Relaxed structures from a DFT study of Mn on W's site in free-standing monolayer 2H-WS2

They can include metastable forms and reference structures, such as a clean host or a free molecule. Learned potentials proposed many of the starting structures, and made any amorphous part.

A slab (MnS72W35, net moment 1 μB), relaxed in HSE06:
108
Lattice="18.9535 0 0 -9.4768 16.4142 0 0 0 19" pbc="T T F"
S 3.163 1.826 7.949
S 6.323 1.826 7.942
S 9.479 1.825 7.941
S 12.638 1.823 7.941
S -1.576 4.573 7.935
S 1.584 4.579 7.935
S 4.743 4.563 7.942
S 7.901 4.562 7.942
S 11.059 4.56 7.942
S 14.218 4.556 7.941
S -3.16 7.296 7.941
S -0.001 7.301 7.941
S 3.16 7.298 7.941
S 6.321 7.297 7.942
S 9.479 7.297 7.942
S 12.636 7.295 7.941
S -4.738 10.029 7.941
S -1.581 10.03 7.94
S 1.575 10.029 7.94
S 4.731 10.025 7.94
S 7.897 10.033 7.942
S 11.055 10.035 7.942
S 6.293 12.749 7.938
S -6.304 12.763 7.936
S -3.154 12.763 7.94
S -0.004 12.763 7.94
S 3.145 12.758 7.939
S -4.72 15.496 7.935
S -1.576 15.501 7.941
S 1.571 15.499 7.94
S 4.71 15.489 7.938
S 7.851 15.475 7.943
S 0.011 1.823 7.964
S 15.806 1.808 7.951
S 9.469 12.785 7.951
S -7.892 15.512 7.965
W 6.326 0.001 9.5
W 9.475 0 9.499
Mn 0.134 0.077 9.499
W 4.746 2.74 9.5
W 7.902 2.737 9.5
W 11.059 2.736 9.499
W 14.22 2.731 9.499
W -1.574 2.763 9.499
W 1.588 2.772 9.5
W -3.158 5.473 9.499
W 0.003 5.48 9.5
W 3.163 5.477 9.5
W 6.322 5.474 9.5
W 9.48 5.473 9.5
W 12.639 5.471 9.5
W -4.739 8.207 9.5
W -1.581 8.208 9.5
W 1.579 8.208 9.5
W 4.738 8.206 9.5
W 7.899 8.209 9.5
W 11.058 8.21 9.5
W -6.316 10.943 9.5
W -3.158 10.941 9.5
W -0.003 10.941 9.5
W 3.151 10.937 9.5
W 6.308 10.933 9.5
W 9.475 10.949 9.5
W -7.871 13.67 9.499
W -4.729 13.677 9.5
W -1.579 13.677 9.5
W 1.571 13.674 9.499
W 4.719 13.667 9.499
W 7.856 13.668 9.499
W -6.282 16.403 9.5
W 3.145 16.41 9.499
W 6.289 16.384 9.499
S 0.011 1.823 11.034
S 15.806 1.807 11.047
S 9.469 12.785 11.047
S -7.892 15.512 11.034
S 3.162 1.826 11.052
S 6.324 1.826 11.059
S 9.48 1.825 11.058
S 12.638 1.823 11.057
S -1.576 4.572 11.063
S 1.583 4.579 11.065
S 4.743 4.563 11.059
S 7.902 4.562 11.058
S 11.059 4.56 11.057
S 14.218 4.556 11.057
S -3.16 7.296 11.058
S -0.001 7.301 11.059
S 3.16 7.298 11.059
S 6.321 7.297 11.059
S 9.479 7.297 11.058
S 12.636 7.295 11.058
S -4.738 10.029 11.058
S -1.581 10.03 11.059
S 1.575 10.029 11.059
S 4.731 10.025 11.059
S 7.898 10.033 11.058
S 11.055 10.035 11.058
S 6.293 12.749 11.06
S -6.305 12.763 11.063
S -3.154 12.763 11.059
S -0.004 12.763 11.059
S 3.145 12.759 11.06
S -4.72 15.496 11.065
S -1.576 15.501 11.059
S 1.571 15.499 11.059
S 4.711 15.489 11.06
S 7.851 15.475 11.054

A slab (MnS72W35, net moment 3 μB), relaxed in HSE06:
108
Lattice="18.9535 0 0 -9.4768 16.4142 0 0 0 19" pbc="T T F"
S 6.324 1.826 7.942
S 9.476 1.827 7.941
S 12.626 1.826 7.941
S -1.581 4.581 7.93
S 1.582 4.574 7.935
S 4.742 4.561 7.943
S 7.899 4.564 7.942
S 11.054 4.564 7.942
S 14.21 4.565 7.942
S -3.16 7.298 7.941
S 0.001 7.299 7.941
S 3.16 7.297 7.941
S 6.32 7.298 7.942
S 9.477 7.3 7.942
S 12.633 7.299 7.941
S -4.732 10.026 7.941
S -1.576 10.027 7.94
S 1.578 10.028 7.94
S 4.733 10.027 7.94
S 7.898 10.037 7.943
S 11.055 10.037 7.943
S -6.289 12.751 7.939
S -3.144 12.758 7.94
S 0.001 12.761 7.94
S 3.148 12.759 7.94
S 6.297 12.755 7.941
S -7.832 15.478 7.945
S -4.698 15.49 7.935
S -1.568 15.499 7.94
S 1.571 15.499 7.94
S 4.702 15.49 7.935
S -0.001 1.803 7.99
S 3.161 1.821 7.951
S 15.786 1.821 7.951
S 9.474 12.791 7.954
S 7.856 15.495 7.962
Mn 0.258 0.014 9.503
W 6.338 0 9.501
W 9.477 0.001 9.501
W 12.618 -0.001 9.5
W 4.745 2.737 9.501
W 7.9 2.739 9.501
W 11.052 2.739 9.5
W 14.205 2.739 9.5
W 1.58 2.77 9.501
W 17.343 2.785 9.501
W -3.161 5.478 9.5
W 0.002 5.476 9.5
W 3.162 5.476 9.5
W 6.32 5.475 9.5
W 9.476 5.476 9.5
W 12.633 5.477 9.5
W -4.738 8.207 9.5
W -1.58 8.207 9.5
W 1.581 8.208 9.5
W 4.738 8.207 9.5
W 7.898 8.212 9.5
W 11.056 8.213 9.5
W -6.309 10.935 9.501
W -3.152 10.937 9.501
W 0.001 10.939 9.5
W 3.153 10.938 9.5
W 6.309 10.936 9.5
W 9.477 10.954 9.501
W -7.855 13.657 9.502
W -4.714 13.67 9.501
W -1.571 13.674 9.501
W 1.574 13.674 9.5
W 4.72 13.671 9.5
W 7.858 13.682 9.501
W -6.258 16.393 9.502
W 6.262 16.398 9.5
S -0.002 1.804 11.012
S 15.786 1.821 11.049
S 9.473 12.79 11.049
S 7.858 15.496 11.037
S 3.161 1.822 11.051
S 6.324 1.827 11.06
S 9.476 1.827 11.059
S 12.626 1.826 11.06
S -1.581 4.581 11.07
S 1.582 4.575 11.065
S 4.742 4.562 11.058
S 7.899 4.564 11.059
S 11.054 4.564 11.058
S 14.21 4.565 11.058
S -3.16 7.298 11.059
S 0.001 7.299 11.058
S 3.16 7.297 11.059
S 6.32 7.299 11.059
S 9.476 7.3 11.058
S 12.633 7.299 11.059
S -4.732 10.025 11.06
S -1.576 10.027 11.06
S 1.578 10.028 11.06
S 4.733 10.027 11.06
S 7.898 10.037 11.058
S 11.055 10.036 11.059
S -6.289 12.751 11.064
S -3.143 12.757 11.062
S 0.002 12.761 11.061
S 3.147 12.759 11.061
S 6.296 12.754 11.06
S -7.831 15.478 11.059
S -4.698 15.49 11.068
S -1.568 15.499 11.061
S 1.571 15.499 11.061
S 4.703 15.491 11.066

A slab (MnS72W35, charge -1, net moment 2 μB), relaxed in r2SCAN+rVV10:
108
Lattice="19.0199 0 0 -9.5099 16.4717 0 0 0 19" pbc="T T F"
S 3.19 1.845 7.932
S 6.348 1.828 7.94
S 9.517 1.826 7.938
S 12.692 1.824 7.939
S 15.875 1.816 7.946
S -1.573 4.583 7.932
S 1.588 4.586 7.928
S 4.761 4.583 7.939
S 7.931 4.573 7.939
S 11.104 4.57 7.939
S 14.276 4.568 7.939
S -3.168 7.323 7.939
S 0.001 7.328 7.938
S 3.17 7.324 7.937
S 6.341 7.32 7.938
S 9.515 7.317 7.939
S 12.687 7.317 7.938
S -4.759 10.072 7.939
S -1.589 10.071 7.938
S 1.581 10.068 7.938
S 4.752 10.064 7.936
S 7.921 10.057 7.938
S 11.1 10.06 7.939
S -6.354 12.828 7.931
S -3.18 12.817 7.942
S -0.006 12.812 7.938
S 3.165 12.807 7.938
S 6.332 12.803 7.927
S 9.508 12.786 7.931
S 4.754 15.542 7.932
S -4.776 15.561 7.931
S -1.593 15.557 7.939
S 1.584 15.553 7.939
S 0.016 1.8 7.987
S -8.047 15.627 8.03
S 7.96 15.559 7.987
W 3.183 0.037 9.501
Mn 18.914 0.062 9.5
W 7.933 2.743 9.501
W 11.104 2.739 9.5
W 14.28 2.736 9.5
W -1.563 2.768 9.5
W 1.639 2.773 9.5
W 4.766 2.752 9.501
W -3.161 5.491 9.5
W 0.005 5.497 9.5
W 3.168 5.498 9.5
W 6.345 5.492 9.5
W 9.517 5.487 9.5
W 12.69 5.486 9.5
W -4.753 8.239 9.5
W -1.585 8.241 9.5
W 1.586 8.24 9.5
W 4.754 8.236 9.5
W 7.926 8.23 9.5
W 11.101 8.23 9.5
W -6.341 10.994 9.5
W -3.174 10.984 9.501
W -0.004 10.984 9.5
W 3.167 10.978 9.5
W 6.333 10.979 9.5
W 9.509 10.968 9.5
W -4.772 13.736 9.501
W -1.59 13.728 9.501
W 1.58 13.723 9.5
W 4.752 13.718 9.5
W 7.928 13.666 9.5
W 11.069 13.696 9.5
W 6.331 16.441 9.499
W -3.181 16.466 9.501
W -0.002 16.469 9.5
W 3.174 16.464 9.5
S 0.016 1.799 11.013
S -8.047 15.627 10.971
S 7.96 15.559 11.012
S 3.19 1.845 11.07
S 6.348 1.829 11.061
S 9.517 1.826 11.062
S 12.692 1.824 11.061
S 15.875 1.815 11.054
S -1.573 4.583 11.068
S 1.588 4.586 11.073
S 4.761 4.583 11.062
S 7.931 4.573 11.062
S 11.104 4.57 11.061
S 14.276 4.568 11.061
S -3.168 7.323 11.062
S 0.001 7.327 11.062
S 3.17 7.324 11.064
S 6.341 7.32 11.062
S 9.515 7.317 11.062
S 12.686 7.316 11.062
S -4.759 10.072 11.062
S -1.589 10.07 11.063
S 1.582 10.068 11.063
S 4.752 10.064 11.064
S 7.921 10.057 11.062
S 11.1 10.06 11.061
S -6.355 12.828 11.07
S -3.18 12.817 11.059
S -0.006 12.812 11.063
S 3.165 12.807 11.062
S 6.332 12.803 11.072
S 9.507 12.786 11.069
S 4.754 15.542 11.068
S -4.776 15.561 11.071
S -1.592 15.557 11.062
S 1.584 15.553 11.062

A slab (MnS72W35, charge -1, net moment 2 μB), relaxed in r2SCAN+rVV10:
108
Lattice="19.0199 0 0 -9.5099 16.4717 0 0 0 19" pbc="T T F"
S 12.69 1.828 7.947
S 4.748 10.06 7.948
S 7.92 10.053 7.945
S 11.102 10.057 7.948
S -6.345 12.819 7.948
S 3.159 12.804 7.944
S 6.325 12.788 7.925
S 9.516 12.784 7.926
S 4.742 15.545 7.932
S 7.892 15.514 7.9
S 1.58 15.554 7.95
S 0.013 1.849 8.002
S 3.156 1.829 7.98
S 6.333 1.83 7.962
S 9.51 1.828 7.954
S 15.883 1.82 7.951
S -1.575 4.601 7.955
S 1.588 4.599 7.961
S 4.752 4.574 7.962
S 7.925 4.571 7.956
S 11.1 4.571 7.952
S 14.276 4.572 7.951
S -3.168 7.329 7.955
S 0 7.335 7.958
S 3.169 7.327 7.958
S 6.337 7.315 7.954
S 9.512 7.314 7.951
S 12.686 7.316 7.952
S -4.757 10.07 7.953
S -1.589 10.072 7.956
S 1.579 10.069 7.954
S -3.177 12.815 7.958
S -0.008 12.813 7.953
S -7.988 15.588 8.017
S -4.768 15.557 7.958
S -1.593 15.558 7.957
W 6.334 -0.001 9.523
W 9.509 -0.002 9.515
W 4.753 2.748 9.529
W 7.927 2.742 9.519
W 11.102 2.74 9.512
W 14.282 2.737 9.507
W -1.567 2.781 9.518
W 1.584 2.792 9.541
W -3.168 5.499 9.518
W 0.004 5.514 9.526
W 3.174 5.505 9.526
W 6.34 5.489 9.52
W 9.514 5.486 9.514
W 12.688 5.485 9.513
W -4.755 8.24 9.516
W -1.586 8.245 9.52
W 1.584 8.246 9.521
W 4.754 8.239 9.517
W 7.925 8.229 9.512
W 11.098 8.229 9.512
W -6.34 10.987 9.514
W -3.174 10.984 9.518
W -0.004 10.986 9.518
W 3.167 10.98 9.513
W 6.331 10.975 9.506
W 9.508 10.969 9.503
W -4.762 13.729 9.52
W -1.589 13.727 9.519
W 1.581 13.724 9.512
W 4.751 13.718 9.496
W 7.933 13.684 9.468
W 11.069 13.69 9.509
W 6.35 16.433 9.477
W -6.34 16.456 9.532
W 3.171 16.466 9.506
Mn 0.132 0.187 9.586
S 7.992 15.578 10.97
S 3.168 1.829 11.091
S 6.342 1.829 11.085
S 9.517 1.828 11.077
S 12.694 1.824 11.069
S 15.874 1.799 11.054
S 0.013 1.885 11.099
S -1.585 4.599 11.088
S 1.591 4.615 11.1
S 4.758 4.581 11.087
S 7.93 4.573 11.079
S 11.102 4.57 11.074
S 14.273 4.565 11.074
S -3.173 7.328 11.08
S -0.001 7.34 11.088
S 3.173 7.335 11.085
S 6.342 7.321 11.078
S 9.513 7.317 11.075
S 12.682 7.316 11.075
S -4.761 10.07 11.079
S -1.589 10.074 11.082
S 1.584 10.075 11.081
S 4.754 10.07 11.077
S 7.921 10.06 11.069
S 11.094 10.061 11.071
S -6.353 12.815 11.082
S -3.176 12.813 11.081
S -0.001 12.815 11.08
S 3.172 12.812 11.07
S 6.345 12.813 11.057
S 9.492 12.793 11.064
S 4.765 15.547 11.056
S -7.969 15.58 11.051
S -4.757 15.551 11.091
S -1.586 15.557 11.081
S 1.589 15.555 11.073

A slab (MnS72W35, charge -1, net moment 4 μB), relaxed in r2SCAN+rVV10:
108
Lattice="19.0199 0 0 -9.5099 16.4717 0 0 0 19" pbc="T T F"
S 3.159 1.824 7.944
S 6.338 1.828 7.935
S 9.509 1.828 7.937
S 12.676 1.828 7.939
S 15.846 1.827 7.943
S -1.589 4.607 7.927
S 1.585 4.602 7.929
S 4.753 4.575 7.936
S 7.923 4.574 7.936
S 11.094 4.574 7.938
S 14.264 4.578 7.94
S -3.171 7.328 7.936
S 0 7.333 7.937
S 3.17 7.328 7.936
S 6.338 7.32 7.936
S 9.509 7.318 7.937
S 12.68 7.319 7.937
S -4.749 10.061 7.934
S -1.582 10.067 7.936
S 1.584 10.069 7.936
S 4.751 10.065 7.936
S 7.921 10.062 7.937
S 11.097 10.061 7.937
S -6.319 12.794 7.926
S -3.16 12.804 7.935
S 0.003 12.808 7.935
S 3.165 12.807 7.936
S 6.332 12.804 7.939
S 9.505 12.803 7.936
S -4.732 15.543 7.926
S 4.742 15.55 7.938
S -1.578 15.552 7.934
S 1.583 15.553 7.937
S -0.008 1.855 7.967
S -7.908 15.539 7.962
S 7.919 15.556 7.968
Mn 0.272 0.146 9.495
W 4.752 2.743 9.496
W 7.923 2.743 9.498
W 11.092 2.744 9.5
W 14.261 2.744 9.502
W 1.575 2.792 9.497
W 17.392 2.801 9.5
W -3.17 5.504 9.501
W 0.001 5.507 9.5
W 3.171 5.501 9.498
W 6.337 5.489 9.498
W 9.509 5.489 9.499
W 12.679 5.491 9.5
W -4.754 8.236 9.5
W -1.586 8.242 9.501
W 1.585 8.243 9.5
W 4.754 8.237 9.499
W 7.923 8.232 9.499
W 11.095 8.233 9.499
W -6.329 10.974 9.498
W -3.166 10.977 9.499
W 0.001 10.981 9.5
W 3.167 10.98 9.501
W 6.332 10.975 9.5
W 9.508 10.976 9.499
W -4.741 13.719 9.497
W -1.579 13.722 9.498
W 1.583 13.722 9.5
W 4.745 13.72 9.501
W 7.92 13.712 9.5
W 11.11 13.662 9.497
W -6.306 16.438 9.495
W -3.161 16.467 9.496
W 0 16.469 9.499
W 3.161 16.467 9.501
W 6.322 16.462 9.502
S 3.159 1.823 11.048
S -0.006 1.852 11.028
S -7.908 15.54 11.029
S 7.919 15.554 11.035
S 6.337 1.828 11.058
S 9.507 1.828 11.061
S 12.675 1.829 11.063
S 15.847 1.828 11.059
S -1.588 4.607 11.074
S 1.587 4.6 11.068
S 4.753 4.573 11.059
S 7.923 4.573 11.059
S 11.093 4.574 11.061
S 14.263 4.578 11.062
S -3.172 7.329 11.065
S 0 7.333 11.064
S 3.171 7.327 11.063
S 6.338 7.318 11.061
S 9.509 7.318 11.061
S 12.679 7.32 11.062
S -4.75 10.062 11.064
S -1.583 10.068 11.064
S 1.584 10.068 11.065
S 4.752 10.064 11.064
S 7.922 10.061 11.061
S 11.097 10.062 11.06
S -6.319 12.795 11.068
S -3.161 12.805 11.061
S 0.001 12.809 11.064
S 3.164 12.807 11.065
S 6.333 12.803 11.062
S 9.508 12.803 11.061
S -4.733 15.544 11.066
S 4.741 15.55 11.065
S -1.58 15.553 11.061
S 1.581 15.553 11.064

A slab (MnS72W35, charge -1, net moment 2 μB), relaxed in HSE06:
108
Lattice="18.9535 0 0 -9.4768 16.4142 0 0 0 19" pbc="T T F"
S 3.185 1.842 7.937
S 6.327 1.824 7.945
S 9.484 1.821 7.942
S 12.648 1.818 7.942
S -1.567 4.576 7.934
S 1.586 4.576 7.932
S 4.745 4.57 7.943
S 7.904 4.558 7.943
S 11.066 4.554 7.943
S 14.227 4.552 7.942
S -3.158 7.3 7.942
S 0.001 7.305 7.942
S 3.159 7.301 7.94
S 6.319 7.294 7.942
S 9.482 7.29 7.942
S 12.642 7.291 7.942
S -4.744 10.038 7.942
S -1.585 10.037 7.941
S 1.574 10.034 7.941
S 4.733 10.027 7.94
S 7.892 10.019 7.942
S 11.061 10.023 7.944
S 9.474 12.735 7.936
S -6.335 12.783 7.937
S -3.172 12.774 7.946
S -0.009 12.768 7.94
S 3.151 12.76 7.941
S 6.307 12.752 7.93
S -4.761 15.51 7.938
S -1.588 15.504 7.942
S 1.576 15.499 7.942
S 4.73 15.484 7.933
S 0.019 1.807 7.991
S 15.825 1.807 7.954
S 7.922 15.494 7.99
S -8.008 15.566 8.024
W 3.173 0.045 9.502
Mn 18.857 0.056 9.502
W 4.753 2.747 9.502
W 7.907 2.734 9.5
W 11.066 2.729 9.499
W 14.231 2.727 9.499
W -1.553 2.773 9.5
W 1.64 2.771 9.501
W -3.151 5.474 9.499
W 0.006 5.483 9.5
W 3.159 5.484 9.501
W 6.325 5.474 9.5
W 9.484 5.467 9.499
W 12.647 5.466 9.499
W -4.738 8.211 9.499
W -1.58 8.215 9.499
W 1.58 8.213 9.5
W 4.737 8.208 9.5
W 7.899 8.2 9.5
W 11.063 8.199 9.499
W -3.165 10.947 9.5
W -0.006 10.946 9.499
W 3.154 10.939 9.499
W 6.307 10.937 9.499
W 9.474 10.925 9.5
W -6.32 10.954 9.5
W 7.897 13.609 9.5
W 11.024 13.644 9.501
W -4.757 13.689 9.501
W -1.586 13.682 9.499
W 1.573 13.675 9.498
W 4.731 13.668 9.499
W -3.169 16.41 9.501
W -0.003 16.412 9.499
W 3.161 16.406 9.498
W 6.299 16.373 9.499
S 0.018 1.807 11.011
S 15.824 1.807 11.044
S 7.921 15.494 11.01
S -8.009 15.567 10.979
S 3.185 1.843 11.067
S 6.328 1.824 11.057
S 9.485 1.82 11.057
S 12.649 1.817 11.055
S -1.568 4.576 11.065
S 1.586 4.577 11.07
S 4.746 4.571 11.058
S 7.905 4.558 11.057
S 11.066 4.554 11.055
S 14.227 4.551 11.055
S -3.158 7.3 11.056
S 0.001 7.306 11.058
S 3.159 7.302 11.06
S 6.319 7.295 11.058
S 9.482 7.29 11.057
S 12.643 7.29 11.057
S -4.743 10.037 11.057
S -1.585 10.037 11.058
S 1.574 10.035 11.058
S 4.732 10.028 11.059
S 7.891 10.019 11.057
S 11.061 10.022 11.056
S 9.473 12.734 11.066
S -6.335 12.782 11.065
S -3.171 12.774 11.054
S -0.008 12.768 11.057
S 3.151 12.761 11.056
S 6.306 12.753 11.068
S -4.76 15.509 11.065
S -1.587 15.503 11.057
S 1.577 15.499 11.055
S 4.73 15.484 11.064

A slab (MnS72W35, charge -1, net moment 2 μB), relaxed in HSE06:
108
Lattice="18.9535 0 0 -9.4768 16.4142 0 0 0 19" pbc="T T F"
S 6.317 1.823 7.943
S 9.481 1.821 7.942
S 12.647 1.818 7.943
S 0.011 1.887 7.947
S -1.576 4.596 7.935
S 1.586 4.6 7.934
S 4.74 4.56 7.942
S 7.9 4.556 7.943
S 11.063 4.554 7.943
S 14.224 4.552 7.943
S -3.16 7.306 7.941
S 0.001 7.316 7.939
S 3.162 7.308 7.941
S 6.319 7.292 7.942
S 9.48 7.288 7.942
S 12.64 7.289 7.942
S -4.74 10.033 7.941
S -1.582 10.038 7.941
S 1.577 10.037 7.94
S 4.735 10.029 7.939
S 7.894 10.019 7.943
S 11.061 10.02 7.943
S 9.47 12.738 7.935
S -6.323 12.766 7.938
S -3.162 12.766 7.943
S -0.004 12.767 7.94
S 3.153 12.761 7.941
S 6.314 12.753 7.941
S -4.732 15.494 7.935
S -1.58 15.501 7.942
S 1.576 15.498 7.942
S 4.724 15.486 7.94
S 3.15 1.821 7.954
S 15.823 1.801 7.959
S -7.928 15.519 7.982
S 7.889 15.485 7.961
Mn 0.145 0.163 9.499
W 4.739 2.737 9.5
W 7.9 2.732 9.5
W 11.063 2.73 9.5
W 14.229 2.727 9.5
W -1.566 2.792 9.5
W 1.582 2.798 9.5
W -3.158 5.484 9.5
W 0.004 5.501 9.5
W 3.166 5.489 9.5
W 6.319 5.469 9.5
W 9.481 5.466 9.5
W 12.644 5.465 9.5
W -4.738 8.211 9.5
W -1.58 8.218 9.5
W 1.58 8.219 9.5
W 4.74 8.21 9.5
W 7.898 8.198 9.5
W 11.06 8.198 9.5
W -6.314 10.943 9.5
W -3.161 10.944 9.5
W -0.003 10.947 9.5
W 3.156 10.941 9.5
W 6.309 10.934 9.5
W 9.477 10.926 9.5
W 7.91 13.632 9.501
W 11.033 13.633 9.5
W -4.74 13.678 9.5
W -1.581 13.677 9.5
W 1.575 13.674 9.5
W 4.73 13.668 9.5
W -6.299 16.386 9.5
W -3.159 16.412 9.5
W -0.001 16.412 9.5
W 3.155 16.407 9.5
W 6.311 16.363 9.501
S 3.15 1.821 11.046
S 15.823 1.802 11.042
S -7.929 15.52 11.018
S 7.887 15.485 11.041
S 6.317 1.823 11.057
S 9.481 1.821 11.057
S 12.646 1.818 11.057
S 0.011 1.887 11.052
S -1.576 4.596 11.065
S 1.586 4.6 11.066
S 4.74 4.56 11.058
S 7.9 4.556 11.057
S 11.063 4.553 11.057
S 14.224 4.553 11.057
S -3.16 7.305 11.059
S 0.001 7.316 11.061
S 3.162 7.308 11.059
S 6.319 7.292 11.058
S 9.48 7.288 11.058
S 12.64 7.289 11.058
S -4.74 10.033 11.06
S -1.582 10.038 11.059
S 1.577 10.037 11.059
S 4.735 10.029 11.06
S 7.893 10.019 11.057
S 11.061 10.02 11.057
S 9.47 12.738 11.066
S -6.323 12.766 11.063
S -3.161 12.766 11.058
S -0.003 12.767 11.06
S 3.153 12.761 11.059
S 6.313 12.753 11.059
S -4.732 15.494 11.065
S -1.58 15.501 11.058
S 1.576 15.498 11.058
S 4.723 15.486 11.061

A slab (MnS72W35, charge -1, net moment 4 μB), relaxed in HSE06:
108
Lattice="18.9535 0 0 -9.4768 16.4142 0 0 0 19" pbc="T T F"
S 6.317 1.823 7.943
S 9.476 1.823 7.942
S 12.633 1.823 7.941
S -1.583 4.604 7.926
S 1.582 4.593 7.934
S 4.737 4.559 7.944
S 7.896 4.558 7.943
S 11.056 4.559 7.943
S 14.215 4.562 7.943
S -3.161 7.307 7.94
S 0.001 7.312 7.941
S 3.161 7.305 7.941
S 6.317 7.294 7.943
S 9.476 7.293 7.942
S 12.636 7.294 7.942
S -4.733 10.028 7.939
S -1.577 10.034 7.94
S 1.579 10.035 7.94
S 4.736 10.03 7.94
S 7.894 10.025 7.943
S 11.06 10.025 7.943
S -6.301 12.75 7.935
S -3.149 12.76 7.941
S 0.001 12.765 7.939
S 3.153 12.761 7.939
S 6.313 12.759 7.945
S 9.474 12.752 7.939
S -4.709 15.487 7.934
S -1.573 15.499 7.941
S 1.574 15.499 7.941
S 4.712 15.49 7.937
S 3.148 1.817 7.956
S 15.798 1.816 7.955
S -0.007 1.861 7.975
S -7.868 15.482 7.965
S 7.868 15.495 7.963
Mn 0.253 0.107 9.501
W 4.738 2.734 9.501
W 7.897 2.734 9.5
W 11.054 2.734 9.5
W 14.212 2.735 9.5
W -1.612 2.813 9.5
W 1.575 2.794 9.501
W -3.16 5.489 9.5
W 0.001 5.495 9.5
W 3.162 5.485 9.5
W 6.316 5.471 9.5
W 9.476 5.47 9.5
W 12.636 5.472 9.5
W -4.738 8.21 9.5
W -1.58 8.216 9.5
W 1.581 8.217 9.5
W 4.738 8.21 9.5
W 7.896 8.203 9.5
W 11.057 8.203 9.5
W -6.306 10.935 9.5
W -3.154 10.939 9.5
W 0.001 10.944 9.5
W 3.156 10.941 9.5
W 6.31 10.936 9.5
W 9.476 10.935 9.5
W 11.063 13.616 9.5
W -4.723 13.67 9.5
W -1.573 13.674 9.5
W 1.576 13.674 9.5
W 4.725 13.672 9.5
W 7.904 13.656 9.5
W -6.272 16.377 9.501
W -3.147 16.41 9.5
W 0 16.412 9.5
W 3.147 16.411 9.5
W 6.285 16.383 9.499
S 3.148 1.817 11.046
S 15.798 1.815 11.044
S -0.007 1.861 11.026
S -7.868 15.482 11.036
S 7.868 15.495 11.037
S 6.318 1.823 11.058
S 9.476 1.823 11.058
S 12.633 1.823 11.058
S -1.583 4.604 11.074
S 1.582 4.594 11.067
S 4.738 4.559 11.058
S 7.897 4.558 11.057
S 11.056 4.559 11.057
S 14.215 4.562 11.056
S -3.161 7.307 11.06
S 0.001 7.313 11.059
S 3.161 7.305 11.06
S 6.317 7.294 11.058
S 9.477 7.293 11.058
S 12.636 7.294 11.058
S -4.733 10.028 11.06
S -1.577 10.034 11.06
S 1.579 10.035 11.06
S 4.736 10.031 11.06
S 7.894 10.025 11.057
S 11.06 10.025 11.057
S -6.301 12.75 11.065
S -3.149 12.76 11.059
S 0.002 12.765 11.06
S 3.153 12.761 11.06
S 6.313 12.759 11.055
S 9.473 12.752 11.061
S -4.709 15.487 11.067
S -1.572 15.498 11.059
S 1.574 15.498 11.059
S 4.713 15.49 11.062

A slab (MnS72W35, charge -2, net moment 3 μB), relaxed in r2SCAN+rVV10:
108
Lattice="19.0199 0 0 -9.5099 16.4717 0 0 0 19" pbc="T T F"
S 3.181 1.832 7.936
S 6.344 1.828 7.939
S 9.514 1.827 7.939
S 12.688 1.825 7.94
S -1.579 4.592 7.932
S 1.587 4.595 7.925
S 4.755 4.581 7.938
S 7.927 4.574 7.939
S 11.1 4.572 7.94
S 14.273 4.57 7.94
S -3.167 7.325 7.938
S 0.001 7.33 7.937
S 3.169 7.326 7.936
S 6.339 7.321 7.938
S 9.512 7.319 7.939
S 12.685 7.318 7.939
S -4.753 10.068 7.937
S -1.585 10.068 7.936
S 1.582 10.068 7.937
S 4.749 10.064 7.936
S 7.92 10.063 7.939
S 11.099 10.063 7.939
S -6.341 12.813 7.934
S -3.169 12.811 7.938
S -0.002 12.809 7.936
S 3.163 12.805 7.938
S 6.324 12.8 7.926
S 9.513 12.801 7.936
S 4.743 15.543 7.933
S -4.757 15.556 7.934
S -1.586 15.553 7.937
S 1.582 15.552 7.938
S 0.013 1.833 7.969
S 15.871 1.818 7.952
S 7.928 15.543 7.969
S -7.949 15.57 7.96
W 3.183 0.016 9.495
Mn 18.79 0.132 9.507
W 4.758 2.748 9.498
W 7.93 2.743 9.499
W 11.101 2.74 9.5
W 14.275 2.739 9.502
W -1.562 2.781 9.502
W 1.629 2.785 9.5
W -3.165 5.497 9.501
W 0.004 5.503 9.5
W 3.164 5.502 9.499
W 6.341 5.492 9.499
W 9.513 5.489 9.5
W 12.687 5.488 9.5
W -4.752 8.238 9.5
W -1.583 8.242 9.5
W 1.586 8.241 9.5
W 4.752 8.237 9.5
W 7.924 8.234 9.499
W 11.099 8.232 9.499
W -6.332 10.985 9.499
W -3.167 10.981 9.5
W -0.002 10.982 9.5
W 3.165 10.977 9.5
W 6.327 10.98 9.5
W 9.509 10.977 9.499
W -4.755 13.726 9.498
W -1.584 13.724 9.499
W 1.58 13.721 9.5
W 4.745 13.716 9.501
W 7.912 13.668 9.5
W 11.087 13.707 9.496
W 6.32 16.433 9.502
W -3.169 16.462 9.499
W -0.001 16.467 9.5
W 3.167 16.464 9.501
S 0.013 1.836 11.036
S 7.926 15.542 11.036
S -7.957 15.575 11.027
S 3.181 1.83 11.06
S 6.343 1.828 11.059
S 9.513 1.827 11.061
S 12.687 1.825 11.062
S 15.87 1.818 11.053
S -1.579 4.593 11.07
S 1.588 4.594 11.074
S 4.756 4.58 11.06
S 7.927 4.574 11.06
S 11.1 4.572 11.06
S 14.273 4.571 11.062
S -3.168 7.326 11.062
S 0.002 7.33 11.063
S 3.169 7.326 11.064
S 6.339 7.321 11.061
S 9.512 7.32 11.06
S 12.684 7.319 11.061
S -4.753 10.069 11.062
S -1.585 10.069 11.064
S 1.582 10.068 11.064
S 4.75 10.063 11.064
S 7.921 10.063 11.06
S 11.099 10.064 11.059
S -6.342 12.816 11.061
S -3.171 12.811 11.06
S -0.003 12.809 11.064
S 3.162 12.805 11.063
S 6.325 12.799 11.075
S 9.516 12.801 11.06
S 4.742 15.542 11.07
S -4.76 15.556 11.061
S -1.587 15.553 11.062
S 1.581 15.552 11.063
